Relaxed structures from a DFT study of Re on Si's site in SiC (P63mc)

They can include metastable forms and reference structures, such as a clean host or a free molecule. Learned potentials proposed many of the starting structures, and made any amorphous part.

A periodic cell (C48ReSi47, charge +3), relaxed in r2SCAN:
96
Lattice="0 0 10.0772 9.2335 5.3309 0 0 10.6619 0" pbc="T T T"
Si 1.544 2.74 0.024
Si 4.609 2.661 0.011
Si 0.001 5.342 0.009
Si 3.08 5.334 0.009
Si 6.091 5.3 0.024
Si 1.601 7.956 0.022
Si 4.627 7.993 0.008
Si 7.69 8.071 0.022
Si 3.145 10.629 0.024
Si 6.159 10.662 0.009
Si 7.635 13.287 0.024
C -0.001 0 1.867
C 1.545 2.671 1.892
C 4.615 2.665 1.891
C -0.001 5.332 1.89
C 3.077 5.331 1.888
C 6.147 5.334 1.893
C 1.54 7.988 1.892
C 4.618 7.996 1.889
C 7.688 8.002 1.892
C 3.085 10.664 1.892
C 6.155 10.662 1.889
C 7.692 13.319 1.892
Si -0.001 1.848 2.537
Si 3.084 1.781 2.53
Si 4.602 4.437 2.533
Si 7.633 4.407 2.538
Si 1.538 4.457 2.531
Si 3.09 7.099 2.532
Si 6.147 7.112 2.529
Si 1.599 9.737 2.536
Si 4.629 9.767 2.532
Si 7.691 9.789 2.532
Si 6.142 12.431 2.533
Si 9.231 12.43 2.529
C 0.001 1.776 4.41
C 3.08 1.778 4.415
C 1.539 4.443 4.418
C 4.615 4.442 4.418
C 7.694 4.443 4.412
C 3.078 7.108 4.418
C 6.153 7.11 4.415
C 1.537 9.774 4.41
C 4.617 9.773 4.418
C 7.694 9.774 4.418
C 6.154 12.439 4.418
C 9.232 12.436 4.414
Si 1.549 2.671 5.03
Si 4.619 2.668 5.041
Si 0.001 5.328 5.04
Si 3.078 5.331 5.041
Si 6.146 5.338 5.031
Si 9.232 5.331 5.021
Si 1.538 7.985 5.029
Si 4.614 7.998 5.04
Si 7.685 8.002 5.029
Si 3.087 10.668 5.029
Si 6.155 10.662 5.04
Si 7.695 13.316 5.031
C 0 0 6.93
C 1.54 2.672 6.928
C 4.617 2.665 6.927
C 0.001 5.332 6.926
C 3.079 5.331 6.926
C 6.15 5.328 6.929
C 1.545 7.994 6.926
C 4.618 7.997 6.926
C 7.696 8.004 6.926
C 3.083 10.658 6.927
C 6.156 10.663 6.926
C 7.688 13.324 6.928
Si 1.558 0.899 7.485
Si 0.002 3.563 7.549
Si 1.542 6.212 7.549
Si 4.609 6.224 7.55
Si 7.678 6.231 7.488
Si 0.001 8.864 7.486
Si 3.086 8.881 7.549
Si 6.151 8.891 7.548
Si 7.694 11.541 7.55
Si 4.625 11.554 7.55
Si 3.087 3.56 7.55
Si 6.15 3.551 7.55
C 0.001 3.563 9.446
C 3.084 3.555 9.448
C 6.15 3.551 9.448
C 1.541 6.218 9.446
C 4.611 6.222 9.447
C 7.645 6.25 9.442
C 0.001 8.828 9.441
C 3.087 8.881 9.446
C 6.155 8.889 9.445
C 7.694 11.543 9.447
C 1.585 11.575 9.443
C 4.62 11.554 9.448
Re 9.231 5.331 10.025

A periodic cell (C48ReSi47, charge +1, atomic moments summing to 1.8 μB), relaxed in r2SCAN:
96
Lattice="0 0 10.0772 9.2335 5.3309 0 0 10.6619 0" pbc="T T T"
Si 1.55 2.71 0.013
Si 4.614 2.664 0.002
Si 0 5.334 0.001
Si 3.079 5.332 0.004
Si 6.111 5.32 0.012
Si 1.575 7.964 0.013
Si 4.62 7.995 0.001
Si 7.683 8.044 0.012
Si 3.123 10.649 0.013
Si 6.157 10.662 0.004
Si 7.663 13.295 0.013
C -0.001 0 1.937
C 1.54 2.671 1.893
C 4.616 2.665 1.887
C 0 5.333 1.887
C 3.078 5.331 1.888
C 6.149 5.33 1.893
C 1.543 7.993 1.893
C 4.618 7.996 1.887
C 7.692 8.002 1.893
C 3.083 10.661 1.892
C 6.156 10.662 1.888
C 7.691 13.322 1.893
Si 3.079 1.778 2.522
Si 4.608 4.439 2.524
Si 7.666 4.426 2.536
Si 1.539 4.451 2.524
Si 3.084 7.103 2.524
Si 6.152 7.109 2.522
Si 9.232 7.138 2.536
Si 1.564 9.758 2.536
Si 4.623 9.77 2.524
Si 7.693 9.782 2.524
Si 6.148 12.434 2.524
Si 9.232 12.436 2.522
C -0.001 1.782 4.425
C 3.076 1.777 4.413
C 1.538 4.447 4.413
C 4.612 4.439 4.413
C 7.69 4.44 4.424
C 0 7.109 4.414
C 3.082 7.106 4.413
C 6.156 7.108 4.413
C 1.542 9.772 4.425
C 4.62 9.771 4.413
C 7.695 9.778 4.413
C 6.151 12.437 4.413
Si 0 0.001 5.037
Si 1.543 2.673 5.033
Si 4.616 2.665 5.038
Si 0 5.333 5.039
Si 3.078 5.331 5.038
Si 6.147 5.331 5.034
Si 1.544 7.989 5.034
Si 4.618 7.996 5.039
Si 7.69 8.004 5.034
Si 3.087 10.662 5.033
Si 6.156 10.662 5.038
Si 7.69 13.32 5.034
C 0 0 6.949
C 1.541 2.676 6.92
C 4.617 2.666 6.926
C 0 5.332 6.926
C 3.078 5.331 6.924
C 6.146 5.327 6.92
C 1.547 7.991 6.92
C 4.618 7.996 6.926
C 7.693 8.006 6.92
C 3.087 10.659 6.92
C 6.156 10.662 6.924
C 7.687 13.321 6.92
Si 1.565 0.903 7.519
Si 7.67 6.234 7.519
Si 0.001 8.856 7.52
Si 0.001 3.558 7.553
Si 3.083 3.559 7.554
Si 6.154 3.553 7.554
Si 1.542 6.214 7.554
Si 4.611 6.221 7.555
Si 3.082 8.884 7.553
Si 6.153 8.89 7.554
Si 7.694 11.545 7.555
Si 4.623 11.552 7.554
C 1.628 0.94 9.422
C 3.089 3.563 9.449
C 1.545 6.206 9.449
C 4.602 6.223 9.45
C 7.601 6.275 9.421
C 0.002 8.778 9.421
C 3.083 8.884 9.45
C 6.147 8.898 9.449
C 7.692 11.536 9.45
C 4.63 11.555 9.449
C 0.002 3.558 9.45
C 6.155 3.554 9.451
Re 9.231 5.331 10.024

A periodic cell (C48ReSi47, charge -1), relaxed in r2SCAN:
96
Lattice="0 0 10.0772 9.2335 5.3309 0 0 10.6619 0" pbc="T T T"
Si 1.57 2.704 0.022
Si 4.624 2.677 0.002
Si 0 5.331 0.003
Si 3.078 5.34 0.007
Si 6.115 5.354 0.02
Si 1.546 7.964 0.021
Si 4.61 8.009 0.002
Si 7.664 8.032 0.021
Si 3.119 10.681 0.021
Si 6.157 10.669 0.008
Si 7.687 13.294 0.021
C 0.001 0.008 1.898
C 1.542 2.68 1.905
C 4.617 2.674 1.892
C 0 5.34 1.893
C 3.078 5.339 1.897
C 6.147 5.337 1.904
C 1.544 7.999 1.904
C 4.617 8.004 1.892
C 7.692 8.011 1.905
C 3.087 10.668 1.905
C 6.156 10.669 1.897
C 7.689 13.329 1.905
Si 3.077 1.784 2.526
Si 4.613 4.448 2.528
Si 1.537 4.454 2.528
Si 7.708 4.459 2.517
Si 3.079 7.115 2.528
Si 6.155 7.114 2.525
Si 9.232 7.099 2.518
Si 1.524 9.789 2.517
Si 4.619 9.778 2.528
Si 7.694 9.784 2.528
Si 6.151 12.445 2.527
Si 9.232 12.447 2.525
C -0.001 1.788 4.434
C 3.078 1.786 4.42
C 4.611 4.446 4.418
C 1.538 4.458 4.417
C 7.694 4.45 4.433
C -0.001 7.115 4.42
C 3.083 7.113 4.418
C 6.153 7.117 4.419
C 1.541 9.781 4.433
C 4.623 9.777 4.418
C 7.695 9.788 4.418
C 6.149 12.444 4.417
Si 1.538 2.68 5.04
Si 4.616 2.672 5.048
Si 0 5.341 5.049
Si 3.078 5.339 5.045
Si 6.151 5.336 5.039
Si 1.544 8.003 5.039
Si 4.618 8.003 5.049
Si 7.694 8.01 5.041
Si 3.083 10.666 5.04
Si 6.157 10.67 5.044
Si 7.689 13.334 5.04
Si 0.001 0.009 5.071
C 1.543 2.692 6.916
C 4.618 2.673 6.935
C 0.001 5.338 6.936
C 3.079 5.34 6.927
C 6.14 5.334 6.916
C 1.55 7.992 6.917
C 4.615 8.005 6.936
C 7.69 8.021 6.917
C 3.095 10.663 6.916
C 6.157 10.669 6.927
C 7.682 13.324 6.917
C 0.002 0.009 6.997
Si 1.584 0.922 7.564
Si 0.001 3.554 7.565
Si 3.083 3.567 7.565
Si 6.163 3.566 7.566
Si 1.544 6.224 7.565
Si 4.613 6.228 7.565
Si 7.653 6.251 7.566
Si 0 8.845 7.567
Si 3.072 8.896 7.566
Si 6.154 8.898 7.566
Si 4.624 11.558 7.565
Si 7.693 11.554 7.565
C 1.721 1.001 9.401
C 7.514 6.33 9.402
C 9.231 14.017 9.403
C 0.001 3.552 9.463
C 3.103 3.585 9.457
C 6.166 3.568 9.465
C 1.549 6.195 9.457
C 4.584 6.236 9.459
C 3.069 8.897 9.463
C 6.134 8.919 9.458
C 7.686 11.526 9.459
C 4.65 11.567 9.457
Re 0.005 0.01 9.819

A periodic cell (C48ReSi47, charge -1, atomic moments summing to 1.4 μB), relaxed in r2SCAN:
96
Lattice="0 0 10.0772 9.2335 5.3309 0 0 10.6619 0" pbc="T T T"
Si 1.56 2.712 0.018
Si 3.077 5.343 0.002
Si 6.134 5.329 0.005
Si 1.535 7.973 0.008
Si 7.676 8.001 0.005
Si 3.127 10.661 0.018
Si 6.162 10.653 0.002
Si 7.676 13.304 0.008
C 1.544 2.681 1.902
C 4.614 2.664 1.885
C 0 5.333 1.887
C 3.079 5.335 1.891
C 6.151 5.329 1.892
C 1.542 7.994 1.894
C 4.619 7.996 1.888
C 7.695 7.998 1.891
C 0.023 10.67 1.942
C 3.093 10.659 1.902
C 6.159 10.66 1.891
C 7.689 13.322 1.894
Si 0.002 1.771 2.519
Si 3.075 1.777 2.52
Si 1.539 4.45 2.522
Si 4.614 4.441 2.517
Si 7.71 4.451 2.495
Si 3.08 7.108 2.519
Si 6.156 7.104 2.515
Si 1.537 9.777 2.526
Si 4.623 9.77 2.522
Si 7.695 9.774 2.518
Si 6.152 12.437 2.518
Si 9.229 12.441 2.516
C 0 1.783 4.433
C 3.073 1.775 4.416
C 4.608 4.437 4.409
C 7.693 4.442 4.42
C 1.536 4.451 4.414
C 3.081 7.106 4.413
C 6.155 7.106 4.412
C 1.545 9.769 4.437
C 4.622 9.768 4.415
C 7.694 9.777 4.411
C 6.145 12.435 4.41
C 9.231 12.44 4.413
Si 1.537 2.674 5.036
Si 4.612 2.663 5.04
Si 3.077 5.332 5.038
Si 6.15 5.325 5.029
Si 1.542 7.993 5.039
Si 4.619 7.994 5.042
Si 7.694 8.001 5.036
Si 3.084 10.657 5.038
Si 6.156 10.661 5.038
Si 9.231 10.666 5.042
Si 7.686 13.326 5.029
Si 0.001 0.001 5.057
C 1.54 2.682 6.916
C 4.612 2.664 6.928
C 3.074 5.332 6.922
C 6.135 5.324 6.908
C 1.544 7.986 6.92
C 4.613 7.996 6.929
C 7.687 8.007 6.917
C 3.091 10.656 6.918
C 6.153 10.659 6.922
C 9.23 10.661 6.929
C 7.677 13.314 6.909
C 9.231 5.33 6.987
Si 1.58 0.914 7.549
Si 3.078 3.561 7.564
Si 6.153 3.553 7.557
Si 1.538 6.214 7.563
Si 4.609 6.218 7.564
Si 7.647 6.237 7.551
Si 3.072 8.885 7.564
Si 6.151 8.888 7.563
Si 9.229 8.882 7.561
Si 4.622 11.549 7.564
Si 7.688 11.544 7.565
Si 9.223 14.168 7.553
C 1.749 1.016 9.403
C 7.539 6.28 9.402
C 9.202 14.041 9.405
C 6.149 3.55 9.451
C 3.093 3.589 9.455
C 1.541 6.199 9.454
C 4.591 6.224 9.455
C 3.072 8.884 9.458
C 6.139 8.896 9.454
C 9.23 8.883 9.456
C 4.65 11.548 9.455
C 7.681 11.524 9.456
Re 0.084 10.695 9.909
Si 4.613 2.666 10.072
Si 4.611 7.992 10.075
Si 9.225 10.66 10.074

A periodic cell (C48ReSi47, charge -3), relaxed in r2SCAN:
96
Lattice="0 0 10.0772 9.2335 5.3309 0 0 10.6619 0" pbc="T T T"
Si 1.557 2.691 0.015
Si 6.149 5.322 0.003
Si 1.535 7.962 0.006
Si 7.666 8.007 0.005
Si 3.113 10.666 0.015
Si 7.684 13.325 0.004
C 1.549 2.685 1.899
C 4.614 2.664 1.88
C 0.003 5.337 1.885
C 3.082 5.337 1.891
C 6.148 5.329 1.89
C 1.548 7.995 1.894
C 4.624 7.997 1.886
C 7.698 8.003 1.894
C 0.026 10.674 1.872
C 3.099 10.66 1.899
C 6.162 10.662 1.891
C 7.689 13.321 1.891
Si 7.731 15.123 2.447
Si 0.014 1.748 2.489
Si 3.071 1.774 2.512
Si 1.54 4.449 2.51
Si 4.616 4.443 2.511
Si 3.085 7.109 2.513
Si 6.159 7.1 2.51
Si 1.521 9.798 2.494
Si 4.623 9.771 2.511
Si 7.698 9.778 2.514
Si 6.156 12.439 2.511
Si 9.228 12.446 2.51
C 3.072 1.773 4.411
C 4.607 4.434 4.406
C 7.693 4.442 4.405
C 1.534 4.452 4.407
C 3.083 7.105 4.409
C 6.156 7.104 4.41
C 9.231 7.11 4.418
C 1.54 9.769 4.42
C 4.623 9.764 4.407
C 7.694 9.779 4.409
C 6.144 12.434 4.406
C 9.23 12.441 4.41
Si 1.531 2.672 5.031
Si 4.609 2.661 5.041
Si 3.078 5.331 5.036
Si 6.157 5.321 5.028
Si 1.542 7.997 5.034
Si 4.622 7.992 5.042
Si 7.698 7.998 5.034
Si 3.081 10.652 5.031
Si 6.156 10.661 5.037
Si 9.232 10.668 5.042
Si 7.687 13.334 5.027
Si 0.001 0 5.063
C 1.535 2.687 6.904
C 4.613 2.663 6.926
C 3.078 5.331 6.918
C 6.141 5.323 6.906
C 1.547 7.986 6.912
C 4.617 7.994 6.927
C 7.69 8.007 6.911
C 3.095 10.648 6.904
C 6.156 10.661 6.918
C 9.232 10.663 6.927
C 7.679 13.318 6.905
C 0.01 10.666 6.978
Si 1.588 0.917 7.571
Si 3.074 3.556 7.562
Si 6.161 3.556 7.557
Si 1.542 6.218 7.56
Si 4.615 6.217 7.568
Si 7.659 6.231 7.576
Si 3.07 8.885 7.562
Si 6.156 8.887 7.561
Si 9.23 8.876 7.561
Si 4.618 11.545 7.561
Si 7.691 11.549 7.568
Si 9.225 14.178 7.576
C 1.789 1.033 9.385
C 6.139 3.544 9.444
C 1.541 6.186 9.449
C 7.48 6.319 9.392
C 4.651 11.542 9.449
C 9.213 13.98 9.393
C 3.086 3.589 9.45
C 4.58 6.219 9.458
C 3.071 8.879 9.455
C 6.129 8.904 9.451
C 9.224 8.883 9.454
C 7.674 11.52 9.458
Re 0.048 10.688 9.747
Si 4.605 2.659 10.061
Si 3.071 5.338 10.075
Si 4.605 7.989 10.07
Si 6.156 10.653 10.076
Si 9.22 10.658 10.069

A periodic cell (C48ReSi47, charge -3, atomic moments summing to 1.6 μB), relaxed in r2SCAN:
96
Lattice="0 0 10.0772 9.2335 5.3309 0 0 10.6619 0" pbc="T T T"
Si 1.47 2.611 0.025
Si 7.764 7.947 0.025
Si 6.17 10.662 -0.001
Re 9.223 5.475 0.243
C 1.575 2.705 1.915
C 4.62 2.674 1.889
C 0.002 5.338 1.889
C 3.081 5.345 1.889
C 6.145 5.342 1.899
C 1.546 7.991 1.885
C 4.617 8.005 1.884
C 7.666 8.033 1.912
C 3.087 10.671 1.888
C 6.154 10.676 1.889
C 7.692 13.317 1.891
C 0.008 10.645 2.207
Si 0.004 1.807 2.437
Si 3.075 1.792 2.518
Si 1.549 4.456 2.518
Si 4.609 4.451 2.514
Si 3.081 7.112 2.505
Si 6.154 7.12 2.517
Si 1.569 9.75 2.55
Si 4.622 9.781 2.506
Si 7.683 9.788 2.518
Si 6.156 12.443 2.508
Si 9.231 12.446 2.513
Si 7.68 15.09 2.515
C 3.071 1.778 4.417
C 4.598 4.44 4.409
C 7.658 4.433 4.436
C 1.534 4.463 4.416
C 3.086 7.11 4.407
C 6.155 7.11 4.415
C 9.228 7.148 4.409
C 1.561 9.766 4.441
C 4.625 9.773 4.406
C 7.693 9.796 4.415
C 6.142 12.441 4.408
C 9.231 12.455 4.414
Si 1.523 2.679 5.034
Si 4.607 2.667 5.042
Si 3.074 5.337 5.042
Si 6.142 5.325 5.039
Si 9.223 5.351 5.009
Si 1.549 8 5.046
Si 4.625 7.998 5.04
Si 7.704 8.012 5.034
Si 3.089 10.659 5.041
Si 6.156 10.67 5.041
Si 9.232 10.681 5.041
Si 7.679 13.337 5.044
C 1.537 2.68 6.915
C 4.61 2.669 6.929
C -0.001 5.347 6.925
C 3.074 5.336 6.928
C 6.135 5.329 6.909
C 9.231 5.339 6.911
C 1.551 7.997 6.915
C 4.624 7.999 6.928
C 7.692 8.014 6.913
C 3.094 10.657 6.909
C 6.158 10.669 6.928
C 7.685 13.329 6.917
Si 7.675 6.228 7.54
Si 0 3.563 7.561
Si 3.067 3.557 7.585
Si 6.154 3.56 7.558
Si 1.539 6.231 7.575
Si 4.615 6.222 7.574
Si 0.002 8.884 7.567
Si 3.083 8.888 7.557
Si 6.165 8.891 7.582
Si 1.557 11.556 7.553
Si 4.617 11.553 7.57
Si 7.697 11.564 7.577
C 0.002 3.589 9.439
C 6.146 3.554 9.447
C 7.552 6.276 9.373
C 0.006 8.792 9.381
C 3.093 8.883 9.446
C 1.697 11.618 9.371
C 3.07 3.572 9.469
C 1.55 6.222 9.461
C 4.599 6.224 9.461
C 6.169 8.9 9.467
C 4.642 11.556 9.461
C 7.689 11.555 9.464
Si 4.603 2.674 10.071
Si 3.073 5.334 10.076
Si 6.167 5.327 10.075
Si 1.523 8.027 10.055
Si 4.632 8.001 10.07
Si 3.087 10.662 10.057
Si 9.232 10.676 10.069
Si 7.719 13.379 10.067

A periodic cell (C48ReSi47, charge -3, atomic moments summing to 2.6 μB), relaxed in r2SCAN:
96
Lattice="0 0 10.0772 9.2335 5.3309 0 0 10.6619 0" pbc="T T T"
Si 1.523 2.671 0.009
Si 3.077 5.346 0.003
Si 1.529 8.031 0.002
Si 7.714 7.98 0.002
Si 3.069 10.659 0.008
Si 6.16 10.666 0.002
Re 0.071 0.051 0.154
C 1.552 2.692 1.903
C 4.615 2.673 1.887
C 0.001 5.341 1.889
C 3.08 5.34 1.891
C 6.142 5.338 1.893
C 1.548 7.987 1.898
C 4.619 8.005 1.889
C 7.684 8.022 1.898
C 3.101 10.672 1.903
C 6.158 10.671 1.891
C 7.687 13.324 1.893
C 9.23 5.336 2.165
Si 3.073 1.783 2.516
Si 7.678 4.442 2.517
Si 1.541 4.456 2.514
Si 4.61 4.45 2.513
Si 3.079 7.111 2.514
Si 6.157 7.113 2.513
Si 9.229 7.129 2.503
Si 1.549 9.772 2.505
Si 4.623 9.781 2.514
Si 7.69 9.785 2.514
Si 6.151 12.442 2.512
Si 9.231 12.45 2.513
C 3.067 1.779 4.415
C 4.601 4.44 4.409
C 7.667 4.434 4.432
C 1.533 4.462 4.412
C 3.085 7.109 4.413
C 6.158 7.109 4.415
C 9.229 7.14 4.426
C 1.558 9.765 4.426
C 4.624 9.771 4.412
C 7.692 9.791 4.413
C 6.139 12.439 4.409
C 9.229 12.452 4.414
Si 1.527 2.683 5.037
Si 4.606 2.667 5.042
Si 3.075 5.338 5.041
Si 6.147 5.324 5.04
Si 9.232 5.338 5.018
Si 1.548 8.005 5.042
Si 4.623 7.997 5.043
Si 7.7 8.011 5.042
Si 3.081 10.654 5.037
Si 6.153 10.668 5.041
Si 9.231 10.679 5.043
Si 7.678 13.335 5.04
C 0 0.007 6.919
C 1.535 2.691 6.911
C 4.609 2.669 6.929
C 3.076 5.339 6.928
C 6.14 5.33 6.912
C 1.548 7.997 6.918
C 4.623 7.998 6.929
C 7.693 8.015 6.917
C 3.091 10.657 6.911
C 6.154 10.668 6.928
C 9.231 10.678 6.929
C 7.678 13.326 6.912
Si 1.563 0.91 7.547
Si 3.072 3.561 7.577
Si 6.152 3.56 7.558
Si 1.539 6.232 7.579
Si 4.619 6.224 7.578
Si 7.677 6.231 7.556
Si 3.08 8.89 7.561
Si 6.161 8.891 7.579
Si 9.231 8.895 7.56
Si 4.613 11.553 7.577
Si 7.693 11.562 7.578
Si 9.228 14.206 7.556
C 1.716 0.999 9.369
C 0.001 3.582 9.449
C 6.144 3.554 9.448
C 7.561 6.292 9.381
C 9.224 14.078 9.381
C 3.082 3.583 9.465
C 1.552 6.219 9.465
C 4.603 6.225 9.466
C 3.096 8.883 9.45
C 6.156 8.908 9.465
C 7.685 11.548 9.465
C 4.637 11.552 9.464
Si 4.606 2.668 10.071
Si -0.001 5.349 10.073
Si 6.179 5.333 10.071
Si 4.625 8 10.074
Si 7.702 13.359 10.071

A periodic cell (C48ReSi47, charge -2, atomic moments summing to 0.4 μB), relaxed in r2SCAN:
96
Lattice="0 0 10.0772 9.2335 5.3309 0 0 10.6619 0" pbc="T T T"
Si 1.562 2.701 0.024
Si 4.613 2.674 -0.001
Si 3.076 5.345 0.01
Si 6.135 5.343 0.016
Si 1.542 7.967 0.019
Si 4.608 8.003 0.004
Si 7.664 8.025 0.018
Si 3.115 10.679 0.024
Si 6.158 10.667 0.009
Si 9.226 10.666 0.003
Si 7.687 13.317 0.016
C 0.016 0.017 1.894
C 1.545 2.689 1.909
C 4.615 2.673 1.893
C 0.002 5.344 1.896
C 3.079 5.342 1.901
C 6.147 5.338 1.903
C 1.548 8.001 1.906
C 4.621 8.005 1.897
C 7.694 8.014 1.906
C 3.094 10.67 1.909
C 6.159 10.671 1.901
C 7.689 13.329 1.904
Si 0.005 1.764 2.509
Si 3.074 1.785 2.526
Si 4.615 4.45 2.527
Si 1.538 4.457 2.528
Si 7.721 4.466 2.485
Si 3.083 7.116 2.528
Si 6.158 7.112 2.524
Si 1.523 9.797 2.511
Si 4.622 9.779 2.528
Si 7.696 9.786 2.528
Si 6.154 12.447 2.527
Si 9.231 12.453 2.524
C 3.073 1.784 4.423
C 4.609 4.444 4.42
C 1.536 4.46 4.42
C 7.695 4.452 4.423
C 3.084 7.113 4.421
C 6.156 7.114 4.422
C 9.231 7.12 4.431
C 1.541 9.78 4.432
C 4.623 9.775 4.421
C 7.695 9.79 4.421
C 6.146 12.445 4.419
C 9.232 12.45 4.421
Si 1.533 2.681 5.043
Si 3.078 5.34 5.048
Si 6.155 5.332 5.04
Si 1.544 8.005 5.045
Si 7.697 8.01 5.045
Si 3.082 10.663 5.044
Si 6.156 10.671 5.049
Si 7.688 13.34 5.039
Si 0.002 0.01 5.074
Si 4.611 2.671 5.052
Si 4.621 8.002 5.053
Si 9.232 10.677 5.053
C 1.537 2.694 6.917
C 4.613 2.672 6.938
C 3.078 5.339 6.93
C 6.141 5.332 6.918
C 1.548 7.993 6.922
C 4.617 8.004 6.939
C 7.689 8.018 6.922
C 3.094 10.66 6.918
C 6.155 10.671 6.93
C 9.232 10.671 6.939
C 7.68 13.327 6.917
C 0.006 0.011 6.994
Si 1.585 0.924 7.577
Si 3.076 3.566 7.572
Si 6.16 3.565 7.569
Si 1.542 6.225 7.571
Si 4.614 6.226 7.575
Si 7.656 6.245 7.581
Si 3.071 8.895 7.572
Si 6.155 8.898 7.572
Si 9.231 8.886 7.571
Si 4.619 11.556 7.572
Si 7.691 11.558 7.575
Si 9.228 14.182 7.58
C 1.76 1.026 9.399
C 7.493 6.332 9.404
C 9.223 13.997 9.404
C 3.094 3.594 9.463
C 6.15 3.559 9.461
C 1.546 6.194 9.461
C 4.583 6.232 9.466
C 3.072 8.893 9.467
C 6.129 8.918 9.462
C 9.229 8.889 9.466
C 7.68 11.529 9.466
C 4.651 11.559 9.462
Re 0.025 0.022 9.795

A periodic cell (C48ReSi47, charge -2, atomic moments summing to 1.9 μB), relaxed in r2SCAN:
96
Lattice="0 0 10.0772 9.2335 5.3309 0 0 10.6619 0" pbc="T T T"
Si 1.55 2.709 0.007
Si 4.608 2.672 -0.001
Si 3.086 5.35 0.008
Si 6.168 5.346 0.004
Si 1.545 8.009 0.017
Si 7.685 8.011 0.001
Si 3.056 10.668 0.014
Si 6.146 10.666 0.007
Si 7.668 13.312 0.012
C 1.542 2.686 1.9
C 4.616 2.675 1.893
C 0.001 5.341 1.891
C 3.081 5.341 1.898
C 6.151 5.342 1.896
C 1.548 7.99 1.907
C 4.619 8.006 1.893
C 7.693 8.012 1.894
C 3.092 10.673 1.905
C 6.156 10.669 1.897
C 7.686 13.326 1.904
C 0.008 10.664 2.009
Si 3.074 1.784 2.521
Si 1.539 4.456 2.522
Si 4.616 4.453 2.518
Si 7.7 4.457 2.514
Si -0.001 7.119 2.522
Si 3.08 7.113 2.524
Si 6.159 7.116 2.518
Si 9.231 7.106 2.514
Si 1.538 9.782 2.509
Si 4.617 9.782 2.522
Si 7.694 9.784 2.518
Si 6.151 12.443 2.523
C 0 1.792 4.434
C 3.073 1.784 4.42
C 4.611 4.446 4.416
C 7.685 4.443 4.436
C 1.539 4.462 4.416
C 3.086 7.112 4.42
C 6.159 7.115 4.417
C 1.552 9.771 4.436
C 4.622 9.777 4.419
C 7.695 9.791 4.415
C 6.145 12.443 4.419
C 9.232 12.45 4.421
Si 1.535 2.684 5.037
Si 4.611 2.671 5.047
Si 0 5.346 5.046
Si 3.08 5.341 5.045
Si 6.153 5.334 5.043
Si 1.548 8.005 5.044
Si 4.623 8.002 5.046
Si 7.698 8.013 5.039
Si 3.081 10.663 5.043
Si 6.155 10.67 5.046
Si 7.686 13.334 5.042
Si 0.005 0.004 5.056
C 1.541 2.699 6.913
C 4.612 2.674 6.934
C 0 5.345 6.933
C 3.081 5.345 6.93
C 6.144 5.336 6.92
C 1.547 7.995 6.924
C 4.618 8.006 6.931
C 7.69 8.026 6.915
C 3.09 10.669 6.922
C 6.153 10.673 6.93
C 7.679 13.325 6.921
C 0.001 0.011 6.973
Si 1.573 0.928 7.558
Si 3.079 3.573 7.574
Si 6.155 3.565 7.567
Si 1.544 6.227 7.58
Si 4.617 6.231 7.576
Si 7.663 6.253 7.564
Si 3.075 8.896 7.567
Si 6.154 8.9 7.574
Si 9.232 8.898 7.565
Si 4.618 11.559 7.579
Si 7.69 11.555 7.577
Si 9.229 14.186 7.561
C 1.704 1.033 9.394
C 7.553 6.324 9.392
C 9.206 13.989 9.401
C 3.095 3.598 9.463
C 6.145 3.56 9.456
C 1.555 6.21 9.467
C 4.603 6.232 9.465
C 3.087 8.89 9.452
C 6.138 8.916 9.461
C 9.232 8.907 9.457
C 7.673 11.526 9.466
C 4.629 11.557 9.467
Re 0.054 10.603 10
Si 4.618 8.005 10.076
Si 9.231 10.676 10.076

A periodic cell (C48ReSi47, atomic moments summing to 0.9 μB), relaxed in r2SCAN:
96
Lattice="0 0 10.0772 9.2335 5.3309 0 0 10.6619 0" pbc="T T T"
Si 1.561 2.688 0.009
Si 3.082 5.327 0.002
Si 6.117 5.336 0.013
Si 1.575 7.951 0.015
Si 7.673 8.048 0.014
Si 3.107 10.671 0.009
Si 6.154 10.666 0.002
Si 7.677 13.289 0.014
C 1.541 2.669 1.892
C 4.617 2.666 1.887
C 0.001 5.333 1.886
C 3.078 5.33 1.889
C 6.148 5.331 1.896
C 1.546 7.994 1.897
C 4.619 7.997 1.886
C 7.695 8.004 1.897
C 3.082 10.663 1.892
C 6.155 10.662 1.889
C 7.69 13.321 1.897
C 9.22 15.984 1.94
Si 0.002 1.778 2.525
Si 3.077 1.777 2.518
Si 1.538 4.446 2.52
Si 4.61 4.44 2.522
Si 7.681 4.436 2.539
Si 0 7.107 2.521
Si 3.083 7.105 2.523
Si 6.155 7.109 2.521
Si 1.542 9.776 2.526
Si 4.619 9.771 2.52
Si 7.694 9.78 2.523
Si 6.15 12.435 2.523
C 3.077 1.777 4.411
C 1.537 4.448 4.41
C 4.611 4.439 4.413
C 7.685 4.437 4.439
C -0.001 7.109 4.415
C 3.083 7.106 4.413
C 6.155 7.107 4.415
C 9.231 7.109 4.427
C 1.539 9.771 4.429
C 4.62 9.77 4.41
C 7.695 9.78 4.412
C 6.15 12.436 4.413
Si 1.54 2.673 5.031
Si 4.616 2.665 5.039
Si 0.001 5.333 5.039
Si 3.078 5.331 5.037
Si 6.147 5.329 5.038
Si 1.545 7.991 5.034
Si 4.619 7.996 5.04
Si 7.692 8.004 5.034
Si 3.085 10.66 5.032
Si 6.156 10.662 5.037
Si 7.689 13.321 5.039
Si 9.231 5.33 5.054
C 1.544 2.683 6.91
C 4.62 2.668 6.927
C 0.002 5.332 6.928
C 3.081 5.332 6.921
C 6.144 5.329 6.921
C 1.551 7.987 6.917
C 4.618 7.998 6.928
C 7.692 8.013 6.915
C 3.095 10.659 6.911
C 6.158 10.664 6.922
C 7.688 13.319 6.922
C 0.002 0.002 6.979
Si 1.581 0.914 7.535
Si 7.661 6.245 7.538
Si 0.004 8.845 7.538
Si 0.004 3.555 7.556
Si 3.085 3.56 7.555
Si 6.16 3.557 7.559
Si 1.546 6.213 7.557
Si 4.612 6.223 7.559
Si 3.08 8.888 7.556
Si 6.154 8.894 7.557
Si 7.695 11.544 7.559
Si 4.625 11.553 7.555
C 1.652 0.956 9.402
C 3.096 3.566 9.449
C 7.559 6.317 9.41
C 0.014 8.716 9.412
C 4.636 11.56 9.449
C 0.005 3.553 9.454
C 6.166 3.56 9.456
C 1.553 6.192 9.451
C 4.595 6.227 9.453
C 3.079 8.891 9.454
C 6.138 8.911 9.45
C 7.691 11.526 9.454
Re 9.192 15.963 9.949
Si 4.62 2.668 10.076
Si 0.004 5.327 10.076
Si 4.615 8.001 10.076
